Relaxed structures from a DFT study of Se on Te's site at the coherent twin boundary on (111) in CdTe (F-43m)

They can include metastable forms and reference structures, such as a clean host or a free molecule. Learned potentials proposed many of the starting structures, and made any amorphous part.

A guest at one site (Cd120SeTe119), relaxed in r2SCAN:
240
Lattice="13.9106 -8.0313 0 0 16.0625 0 0 0 37.8799" pbc="T T T"
Cd 11.598 -4.018 0.009
Cd 0.001 0.002 0.003
Cd 4.636 0.002 0.003
Cd 2.318 4.015 0.003
Cd 6.95 4.013 0.009
Cd 2.319 12.055 0.009
Te 6.96 -4.017 2.833
Te 0.001 0.001 2.845
Te 4.636 0.001 2.844
Te 9.278 -0.002 2.833
Te 2.319 4.015 2.844
Te 11.589 4.014 2.833
Te 0.001 8.036 2.833
Te 4.637 8.036 2.833
Te 9.271 8.03 2.833
Te 11.607 -4.023 2.851
Te 6.942 4.008 2.851
Te 2.319 12.064 2.851
Cd 9.278 -5.356 3.781
Cd 2.319 -1.321 3.815
Cd 6.959 -1.34 3.778
Cd 11.596 -1.34 3.781
Cd 0.015 2.67 3.816
Cd 4.623 2.67 3.815
Cd 9.271 2.675 3.781
Cd 2.319 6.697 3.778
Cd 6.952 6.692 3.781
Cd 11.589 6.691 3.778
Cd 0 10.713 3.781
Cd 4.638 10.713 3.782
Te 6.961 -1.341 6.616
Te 11.598 -1.338 6.621
Te 9.272 2.673 6.621
Te 13.909 2.682 6.622
Te 2.319 6.699 6.617
Te 6.951 6.693 6.622
Te 11.588 6.69 6.617
Te 4.64 10.713 6.622
Te 9.277 10.704 6.622
Te 2.319 -1.311 6.66
Te 0.023 2.664 6.66
Te 4.615 2.664 6.66
Cd 4.641 -2.674 7.571
Cd 9.279 -2.679 7.568
Cd 6.955 1.334 7.571
Cd 11.593 1.339 7.576
Cd 0.005 5.356 7.571
Cd 4.633 5.356 7.571
Cd 9.27 5.352 7.567
Cd 13.908 5.357 7.571
Cd 2.319 9.375 7.568
Cd 6.956 9.37 7.576
Cd 11.594 9.365 7.571
Cd 2.319 1.339 7.713
Te 11.636 -6.696 10.414
Te 9.283 -2.683 10.412
Te 4.619 -2.64 10.414
Se 2.32 1.337 10.411
Te 6.914 1.335 10.414
Te 11.593 1.338 10.42
Te 0.024 5.318 10.414
Te 4.614 5.318 10.414
Te 9.265 5.348 10.412
Te 2.319 9.379 10.412
Te 6.956 9.369 10.42
Te 0.019 13.423 10.414
Cd 2.319 -1.207 11.305
Cd 0.119 2.609 11.304
Cd 4.522 2.609 11.304
Cd 9.299 -5.368 11.35
Cd 11.615 -1.355 11.35
Cd 6.964 -1.344 11.354
Cd 9.25 2.664 11.35
Cd 2.319 6.7 11.354
Cd 6.933 6.676 11.351
Cd 11.584 6.688 11.354
Cd 0.003 10.735 11.35
Cd 4.636 10.735 11.351
Te 2.319 -1.314 14.153
Te 6.957 -1.341 14.194
Te 11.6 -1.342 14.19
Te 0.022 2.663 14.152
Te 4.615 2.663 14.152
Te 9.269 2.671 14.19
Te 2.319 6.692 14.194
Te 6.949 6.689 14.19
Te 11.592 6.691 14.194
Te -0.001 10.714 14.19
Te 4.639 10.714 14.19
Te 9.28 10.702 14.19
Cd 6.962 -4.018 15.137
Cd 11.613 -4.029 15.11
Cd 0.003 0 15.136
Cd 4.635 0 15.136
Cd 9.278 -0.007 15.137
Cd 2.319 4.01 15.136
Cd 6.935 4.003 15.11
Cd 11.586 4.014 15.137
Cd 0.004 8.036 15.137
Cd 4.634 8.036 15.137
Cd 9.271 8.025 15.138
Cd 2.318 12.069 15.11
Te 6.959 -4.018 17.977
Te 11.601 -4.022 17.956
Te 0 -0.001 17.974
Te 4.637 -0.001 17.974
Te 9.276 -0.004 17.977
Te 2.319 4.014 17.974
Te 6.947 4.009 17.956
Te 11.589 4.013 17.977
Te 0.001 8.033 17.977
Te 4.636 8.033 17.977
Te 9.271 8.028 17.978
Te 2.319 12.055 17.957
Cd 9.284 -2.684 18.916
Cd 2.318 1.337 18.923
Cd 6.956 1.337 18.92
Cd 11.592 1.337 18.926
Cd 9.264 5.347 18.916
Cd -0.001 5.353 18.92
Cd 4.638 5.353 18.92
Cd 2.318 9.38 18.916
Cd 6.955 9.368 18.926
Cd 11.591 9.369 18.92
Cd 0 13.383 18.92
Cd 4.637 13.383 18.92
Te 11.592 -6.694 21.761
Te 4.636 -2.678 21.761
Te 9.277 -2.68 21.758
Te 2.318 1.337 21.763
Te 6.955 1.338 21.761
Te 11.592 1.338 21.766
Te 0 5.353 21.761
Te 4.637 5.353 21.761
Te 9.27 5.351 21.758
Te 2.318 9.373 21.758
Te 6.955 9.369 21.766
Te 0 13.384 21.761
Cd 9.274 -5.355 22.712
Cd 6.958 -1.341 22.706
Cd 11.592 -1.34 22.712
Cd -0.001 2.676 22.711
Cd 4.637 2.676 22.71
Cd 9.273 2.676 22.712
Cd 2.318 6.695 22.706
Cd 6.954 6.691 22.712
Cd 11.589 6.69 22.706
Cd 0 10.708 22.712
Cd 4.636 10.708 22.712
Cd 2.318 14.723 22.711
Te 6.955 -1.339 25.548
Te 2.318 6.693 25.548
Te 11.591 6.692 25.548
Te 9.274 -5.355 25.552
Te 2.318 -1.338 25.552
Te 11.592 -1.339 25.552
Te 0 2.677 25.551
Te 4.636 2.677 25.551
Te 9.273 2.677 25.552
Te 6.954 6.692 25.552
Te -0.001 10.709 25.552
Te 4.636 10.708 25.552
Cd 6.955 -4.015 26.504
Cd 11.592 -4.016 26.505
Cd 4.637 -0.001 26.504
Cd 9.273 -0.001 26.504
Cd 2.318 4.017 26.504
Cd 6.954 4.015 26.504
Cd 11.591 4.016 26.504
Cd 0 8.031 26.504
Cd 4.635 8.031 26.504
Cd 9.274 8.03 26.504
Cd 13.909 8.03 26.504
Cd 2.318 12.047 26.505
Te 6.955 -4.014 29.35
Te 11.592 -4.015 29.35
Te -0.001 0 29.35
Te 4.637 0 29.35
Te 9.273 0 29.35
Te 2.318 4.017 29.35
Te 6.954 4.016 29.35
Te 11.591 4.017 29.351
Te 0 8.032 29.351
Te 4.636 8.032 29.351
Te 9.273 8.031 29.351
Te 2.318 12.048 29.351
Cd 9.274 -5.354 30.299
Cd 2.318 -1.337 30.3
Cd 6.955 -1.338 30.302
Cd 11.592 -1.338 30.299
Cd 0 2.678 30.3
Cd 4.636 2.678 30.299
Cd 9.273 2.678 30.299
Cd 2.318 6.694 30.302
Cd 6.954 6.693 30.299
Cd 11.591 6.693 30.302
Cd 0 10.71 30.299
Cd 4.636 10.71 30.299
Te 9.275 -5.354 33.139
Te 2.318 -1.337 33.14
Te 6.956 -1.338 33.143
Te 11.593 -1.338 33.139
Te 0 2.678 33.14
Te 4.636 2.678 33.14
Te 9.272 2.677 33.139
Te 2.318 6.696 33.143
Te 6.954 6.693 33.139
Te 11.59 6.693 33.143
Te 0 10.711 33.139
Te 4.636 10.711 33.139
Cd 11.593 -6.692 34.09
Cd 4.636 -2.675 34.09
Cd 9.276 -2.678 34.09
Cd 2.318 1.34 34.09
Cd 6.954 1.34 34.09
Cd 11.592 1.34 34.084
Cd 0 5.355 34.09
Cd 4.636 5.355 34.09
Cd 9.271 5.354 34.09
Cd 2.318 9.374 34.09
Cd 6.955 9.371 34.085
Cd 0 13.387 34.09
Te 11.593 -6.693 36.932
Te 4.637 -2.675 36.932
Te 9.28 -2.68 36.932
Te 2.318 1.34 36.931
Te 6.954 1.339 36.931
Te 11.592 1.34 36.925
Te 0.001 5.355 36.932
Te 4.636 5.355 36.932
Te 9.267 5.351 36.932
Te 2.318 9.379 36.932
Te 6.955 9.371 36.925
Te 0 13.388 36.932
Cd 6.957 -4.015 37.873
Cd 9.275 -0.001 37.873
Cd 11.59 4.016 37.873
Cd 0.001 8.034 37.873
Cd 4.636 8.034 37.873
Cd 9.273 8.031 37.873

A guest at one site (Cd120SeTe119), relaxed in r2SCAN:
240
Lattice="13.9106 -8.0313 0 0 16.0625 0 0 0 37.8799" pbc="T T T"
Cd 4.637 0.017 0.028
Cd 2.333 4.007 0.027
Cd 6.941 4.007 0.027
Te 6.957 -4.014 2.835
Te 11.593 -4.018 2.835
Te 0.002 0.001 2.833
Te 9.272 0.001 2.833
Te 11.592 4.013 2.835
Te 0.003 8.032 2.835
Te 4.637 8.03 2.833
Te 9.272 8.032 2.836
Te 2.317 12.049 2.835
Te 4.637 0.029 2.872
Te 2.344 4.001 2.872
Te 6.93 4.001 2.872
Cd 9.274 -5.354 3.787
Cd 2.322 -1.339 3.779
Cd 6.953 -1.339 3.779
Cd 11.592 -1.338 3.774
Cd 0.001 2.68 3.78
Cd 9.273 2.68 3.78
Cd 2.318 6.69 3.78
Cd 6.957 6.69 3.78
Cd 11.594 6.693 3.774
Cd 0 10.708 3.787
Cd 4.637 10.708 3.774
Cd 4.637 2.677 3.928
Te 9.274 -5.354 6.626
Te 2.338 -1.3 6.618
Te 6.936 -1.3 6.617
Te 11.586 -1.334 6.613
Te 0.044 2.675 6.618
Se 4.637 2.678 6.623
Te 9.231 2.675 6.618
Te 2.341 6.657 6.618
Te 6.933 6.657 6.618
Te 11.599 6.697 6.613
Te 0.001 10.709 6.626
Te 4.637 10.701 6.613
Cd 2.436 1.405 7.52
Cd 6.839 1.406 7.52
Cd 4.637 5.222 7.52
Cd 11.617 -6.683 7.559
Cd 9.255 -2.66 7.559
Cd 13.906 -2.675 7.555
Cd 11.569 1.348 7.559
Cd 9.279 5.356 7.554
Cd 2.324 9.344 7.559
Cd 6.951 9.345 7.559
Cd 0.02 13.402 7.56
Cd 4.637 13.381 7.554
Te 11.598 -6.689 10.404
Te 9.268 -2.674 10.404
Te 13.906 -2.674 10.4
Te 11.587 1.342 10.404
Te 2.34 1.351 10.373
Te 6.934 1.351 10.373
Te 4.637 5.329 10.373
Te 9.278 5.357 10.4
Te 2.319 9.364 10.404
Te 6.955 9.364 10.404
Te 0.006 13.389 10.405
Te 4.637 13.381 10.4
Cd 9.274 -5.354 11.347
Cd 2.325 -1.324 11.335
Cd 6.949 -1.325 11.335
Cd 0.015 2.676 11.335
Cd 9.259 2.677 11.335
Cd 2.328 6.68 11.335
Cd 6.947 6.681 11.335
Cd 0 10.708 11.347
Cd 11.588 -1.336 11.351
Cd 4.637 2.677 11.382
Cd 11.596 6.695 11.351
Cd 4.637 10.704 11.351
Te 9.274 -5.354 14.187
Te 2.319 -1.333 14.178
Te 6.955 -1.333 14.178
Te 11.592 -1.338 14.19
Te 0.005 2.675 14.178
Te 4.637 2.677 14.211
Te 9.269 2.675 14.178
Te 2.323 6.69 14.179
Te 6.952 6.69 14.179
Te 11.592 6.693 14.19
Te 0 10.709 14.187
Te 4.637 10.709 14.19
Cd 6.956 -4.01 15.13
Cd 11.597 -4.019 15.13
Cd 0.002 0.001 15.135
Cd 4.637 -0.006 15.141
Cd 9.273 0.001 15.135
Cd 2.313 4.019 15.141
Cd 6.961 4.019 15.141
Cd 11.588 4.013 15.13
Cd 0.005 8.03 15.13
Cd 4.637 8.03 15.135
Cd 9.269 8.03 15.13
Cd 2.318 12.053 15.13
Te 6.955 -4.014 17.972
Te 11.593 -4.016 17.973
Te 0 0 17.976
Te 4.637 -0.002 17.981
Te 9.273 0 17.975
Te 2.317 4.017 17.981
Te 6.957 4.017 17.981
Te 11.591 4.015 17.973
Te 0.001 8.031 17.972
Te 4.637 8.031 17.975
Te 9.273 8.031 17.973
Te 2.318 12.048 17.973
Cd 11.591 -6.693 18.922
Cd 9.274 -2.678 18.922
Cd 13.908 -2.676 18.927
Cd 2.318 1.338 18.926
Cd 6.956 1.338 18.926
Cd 11.593 1.338 18.922
Cd 4.637 5.355 18.926
Cd 9.276 5.356 18.927
Cd 2.318 9.371 18.922
Cd 6.956 9.371 18.922
Cd -0.001 13.385 18.922
Cd 4.637 13.383 18.927
Te 11.592 -6.692 21.764
Te 4.637 -2.678 21.768
Te 9.274 -2.677 21.763
Te 2.318 1.339 21.767
Te 6.955 1.339 21.767
Te 11.592 1.339 21.763
Te -0.001 5.355 21.768
Te 4.637 5.354 21.767
Te 9.275 5.355 21.768
Te 2.318 9.37 21.763
Te 6.955 9.37 21.763
Te 0 13.385 21.764
Cd 9.273 -5.354 22.713
Cd 2.318 -1.339 22.714
Cd 6.956 -1.339 22.714
Cd 11.59 -1.338 22.714
Cd -0.001 2.677 22.714
Cd 4.637 2.677 22.716
Cd 9.274 2.677 22.714
Cd 2.318 6.694 22.714
Cd 6.955 6.694 22.714
Cd 11.593 6.694 22.714
Cd 0 10.708 22.713
Cd 4.637 10.707 22.714
Te 9.273 -5.354 25.554
Te 2.317 -1.338 25.555
Te 6.956 -1.338 25.555
Te 11.591 -1.338 25.555
Te 0 2.676 25.555
Te 4.637 2.677 25.556
Te 9.274 2.676 25.555
Te 2.319 6.693 25.555
Te 6.954 6.693 25.555
Te 11.593 6.693 25.555
Te 0 10.708 25.554
Te 4.637 10.708 25.555
Cd 6.955 -4.016 26.507
Cd 11.592 -4.015 26.507
Cd 0 0 26.511
Cd 4.636 -0.001 26.508
Cd 9.273 0 26.511
Cd 2.318 4.016 26.508
Cd 6.955 4.016 26.508
Cd 11.592 4.016 26.507
Cd -0.001 8.031 26.507
Cd 4.636 8.031 26.51
Cd 9.273 8.031 26.507
Cd 2.318 12.047 26.507
Te 6.955 -4.014 29.353
Te 11.593 -4.016 29.353
Te 4.637 0 29.354
Te 9.275 -0.001 29.357
Te 2.318 4.016 29.354
Te 6.955 4.016 29.354
Te 11.591 4.015 29.353
Te 0.001 8.031 29.353
Te 4.637 8.033 29.357
Te 9.273 8.031 29.353
Te 13.909 8.03 29.357
Te 2.318 12.048 29.353
Cd 9.274 -5.354 30.299
Cd 2.319 -1.338 30.304
Cd 6.955 -1.338 30.304
Cd 11.595 -1.34 30.305
Cd 0.001 2.677 30.304
Cd 4.637 2.677 30.303
Cd 9.273 2.677 30.304
Cd 2.319 6.692 30.304
Cd 6.955 6.692 30.304
Cd 11.589 6.691 30.305
Cd 0 10.708 30.299
Cd 4.637 10.711 30.305
Te 9.274 -5.354 33.139
Te 2.318 -1.337 33.145
Te 6.956 -1.337 33.145
Te 11.599 -1.342 33.145
Te 0.001 2.676 33.145
Te 4.637 2.677 33.143
Te 9.273 2.676 33.145
Te 2.32 6.692 33.145
Te 6.954 6.692 33.145
Te 11.586 6.689 33.146
Te 0 10.708 33.139
Te 4.637 10.716 33.145
Cd 4.637 -2.67 34.102
Cd 9.276 -2.677 34.087
Cd 2.32 1.339 34.094
Cd 6.954 1.339 34.094
Cd 11.593 1.337 34.087
Cd 0.006 5.351 34.102
Cd 4.637 5.353 34.094
Cd 9.268 5.351 34.102
Cd 13.909 5.354 34.087
Cd 2.32 9.371 34.087
Cd 6.955 9.371 34.087
Cd 11.591 9.368 34.087
Te 4.637 -2.661 36.945
Te 9.277 -2.678 36.927
Te 2.32 1.339 36.936
Te 6.954 1.339 36.936
Te 11.595 1.336 36.927
Te 0.014 5.346 36.945
Te 9.26 5.346 36.945
Te 4.637 5.353 36.936
Te 13.907 5.353 36.927
Te 2.319 9.373 36.927
Te 6.955 9.373 36.927
Te 11.59 9.367 36.927
Cd 6.956 -4.012 37.874
Cd 11.595 -4.018 37.874
Cd 9.276 -0.001 37.874
Cd 11.589 4.013 37.874
Cd 0.004 8.03 37.875
Cd 4.637 8.033 37.874
Cd 9.271 8.03 37.875
Cd 13.909 8.03 37.874
Cd 2.318 12.051 37.874

A guest at one site (Cd120SeTe119), relaxed in r2SCAN:
240
Lattice="13.9106 -8.0313 0 0 16.0625 0 0 0 37.8799" pbc="T T T"
Cd 6.955 -4.014 -0.004
Cd 11.59 4.015 -0.004
Cd 0.001 8.031 -0.004
Cd 2.318 12.049 -0.004
Te 6.955 -4.011 2.837
Te 11.595 -4.018 2.837
Te -0.001 0 2.836
Te 4.636 -0.001 2.836
Te 9.274 0 2.836
Te 2.317 4.017 2.836
Te 6.956 4.016 2.836
Te 11.588 4.014 2.837
Te 0.003 8.03 2.837
Te 4.637 8.033 2.836
Te 9.27 8.03 2.837
Te 2.318 12.052 2.838
Cd 9.274 -5.354 3.78
Cd 2.317 -1.334 3.791
Cd 6.956 -1.334 3.79
Cd 11.593 -1.339 3.781
Cd 0.003 2.675 3.79
Cd 4.636 2.677 3.778
Cd 9.27 2.675 3.79
Cd 2.322 6.692 3.79
Cd 6.951 6.692 3.79
Cd 11.591 6.692 3.781
Cd 0 10.709 3.78
Cd 4.637 10.71 3.781
Te 9.274 -5.354 6.62
Te 2.319 -1.329 6.632
Te 6.955 -1.329 6.632
Te 11.593 -1.339 6.621
Te 0.009 2.672 6.631
Te 4.637 2.677 6.62
Te 9.266 2.672 6.632
Te 2.327 6.688 6.631
Te 6.947 6.688 6.631
Te 11.592 6.692 6.621
Te 0 10.709 6.621
Te 4.637 10.709 6.621
Cd 11.593 -6.692 7.571
Cd 4.637 -2.676 7.572
Cd 9.273 -2.676 7.571
Cd 2.332 1.347 7.602
Cd 6.943 1.346 7.602
Cd 11.592 1.339 7.572
Cd 4.637 5.34 7.602
Cd 0.001 5.354 7.572
Cd 9.273 5.354 7.572
Cd 2.319 9.369 7.571
Cd 6.956 9.369 7.571
Cd 0.001 13.386 7.571
Te 11.594 -6.693 10.417
Te 4.638 -2.675 10.416
Te 9.275 -2.678 10.417
Te 11.594 1.338 10.417
Te 0.004 5.353 10.416
Te 9.273 5.353 10.416
Te 2.32 9.369 10.417
Te 6.956 9.369 10.417
Te 0.002 13.385 10.417
Te 2.344 1.352 10.451
Te 6.932 1.352 10.452
Te 4.638 5.325 10.451
Cd 9.275 -5.355 11.367
Cd 2.317 -1.337 11.362
Cd 6.959 -1.337 11.362
Cd 11.596 -1.341 11.36
Cd 0.002 2.673 11.361
Cd 9.275 2.673 11.361
Cd 2.323 6.693 11.362
Cd 6.953 6.694 11.361
Cd 11.591 6.691 11.36
Cd 0.002 10.708 11.368
Cd 4.638 10.711 11.36
Cd 4.637 2.676 11.504
Te 9.275 -5.355 14.205
Te 2.342 -1.303 14.2
Te 6.936 -1.303 14.199
Te 11.601 -1.343 14.199
Te 0.043 2.676 14.199
Se 4.639 2.676 14.197
Te 9.233 2.676 14.199
Te 2.341 6.654 14.199
Te 6.936 6.655 14.199
Te 11.587 6.688 14.199
Te 0.002 10.708 14.206
Te 4.638 10.716 14.199
Cd 6.954 -3.991 15.137
Cd 11.617 -4.026 15.137
Cd 9.28 -0.003 15.137
Cd 4.639 0.134 15.092
Cd 2.436 3.946 15.09
Cd 6.843 3.948 15.093
Cd 11.57 4.005 15.137
Cd 0.023 8.015 15.136
Cd 4.638 8.036 15.136
Cd 9.253 8.015 15.136
Cd 13.908 8.027 15.136
Cd 2.322 12.072 15.137
Te 4.638 0.025 17.94
Te 2.342 4.002 17.939
Te 6.934 4.002 17.94
Te 6.958 -4.01 17.977
Te 11.599 -4.022 17.976
Te 0.001 -0.001 17.978
Te 9.276 -0.001 17.978
Te 11.588 4.01 17.977
Te 0.008 8.028 17.976
Te 4.638 8.031 17.978
Te 9.268 8.028 17.976
Te 2.318 12.053 17.977
Cd 4.639 -2.654 18.897
Cd 9.282 -2.678 18.923
Cd 2.322 1.34 18.923
Cd 6.954 1.338 18.923
Cd 11.597 1.332 18.923
Cd 0.022 5.341 18.896
Cd 9.255 5.342 18.896
Cd 4.637 5.351 18.923
Cd 13.906 5.354 18.923
Cd 2.323 9.374 18.923
Cd 6.953 9.374 18.923
Cd 11.59 9.363 18.923
Te 4.638 -2.668 21.743
Te 0.009 5.348 21.743
Te 9.266 5.349 21.743
Te 9.277 -2.678 21.763
Te 2.319 1.338 21.761
Te 6.956 1.338 21.761
Te 11.595 1.336 21.764
Te 4.637 5.353 21.761
Te 13.908 5.353 21.763
Te 2.32 9.372 21.763
Te 6.955 9.372 21.763
Te 11.591 9.367 21.763
Cd 9.274 -5.355 22.711
Cd 6.956 -1.34 22.706
Cd 11.603 -1.345 22.702
Cd -0.001 2.677 22.706
Cd 4.637 2.676 22.709
Cd 9.275 2.677 22.706
Cd 2.318 6.692 22.706
Cd 6.957 6.693 22.706
Cd 11.582 6.686 22.702
Cd 0.001 10.708 22.711
Cd 4.637 10.72 22.702
Cd 2.319 14.722 22.706
Te 2.319 -1.339 25.547
Te 6.955 -1.339 25.547
Te 11.595 -1.341 25.544
Te 0 2.677 25.547
Te 4.637 2.677 25.549
Te 9.274 2.677 25.547
Te 2.318 6.692 25.547
Te 6.955 6.692 25.547
Te 11.589 6.69 25.544
Te 4.637 10.712 25.544
Te 9.274 -5.355 25.551
Te 0 10.708 25.552
Cd 6.955 -4.016 26.502
Cd 11.593 -4.016 26.502
Cd 4.637 -0.001 26.501
Cd 9.276 -0.002 26.496
Cd 2.318 4.015 26.501
Cd 6.955 4.015 26.501
Cd 11.591 4.015 26.502
Cd 0 8.03 26.502
Cd 4.637 8.034 26.496
Cd 9.273 8.03 26.502
Cd 13.908 8.029 26.496
Cd 2.319 12.047 26.502
Te 6.954 -4.016 29.348
Te 11.592 -4.016 29.348
Te -0.001 0 29.343
Te 4.636 0 29.347
Te 9.274 0 29.343
Te 2.318 4.016 29.347
Te 6.955 4.016 29.347
Te 11.591 4.016 29.348
Te -0.001 8.031 29.348
Te 4.636 8.032 29.343
Te 9.273 8.031 29.348
Te 2.318 12.047 29.348
Cd 9.273 -5.354 30.296
Cd 2.317 -1.338 30.296
Cd 6.956 -1.338 30.296
Cd 11.591 -1.338 30.296
Cd -0.001 2.676 30.296
Cd 4.636 2.677 30.296
Cd 9.273 2.676 30.296
Cd 2.319 6.693 30.295
Cd 6.954 6.693 30.295
Cd 11.592 6.693 30.296
Cd -0.001 10.708 30.296
Cd 4.636 10.708 30.296
Te 9.273 -5.354 33.137
Te 2.317 -1.338 33.136
Te 6.955 -1.338 33.136
Te 11.591 -1.338 33.137
Te -0.001 2.677 33.136
Te 4.636 2.677 33.136
Te 9.273 2.676 33.136
Te 2.318 6.693 33.136
Te 6.954 6.693 33.136
Te 11.592 6.693 33.137
Te -0.001 10.708 33.137
Te 4.636 10.708 33.137
Cd 11.591 -6.693 34.086
Cd 4.636 -2.677 34.084
Cd 9.273 -2.677 34.086
Cd 2.318 1.339 34.085
Cd 6.954 1.339 34.085
Cd 11.592 1.339 34.086
Cd -0.001 5.354 34.083
Cd 4.636 5.354 34.085
Cd 9.273 5.354 34.083
Cd 2.317 9.37 34.086
Cd 6.955 9.37 34.086
Cd -0.001 13.385 34.086
Te 4.636 -2.677 36.925
Te 9.274 -2.677 36.927
Te 2.318 1.339 36.926
Te 6.954 1.339 36.926
Te 11.592 1.338 36.927
Te -0.001 5.354 36.925
Te 4.636 5.354 36.926
Te 9.273 5.354 36.925
Te 13.908 5.354 36.927
Te 2.318 9.371 36.927
Te 6.954 9.371 36.927
Te 11.59 9.369 36.927
Cd 11.593 -4.016 37.876
Cd -0.001 0 37.875
Cd 4.636 0 37.875
Cd 9.273 0 37.874
Cd 2.317 4.016 37.875
Cd 6.955 4.016 37.875
Cd 4.636 8.031 37.874
Cd 9.271 8.031 37.876
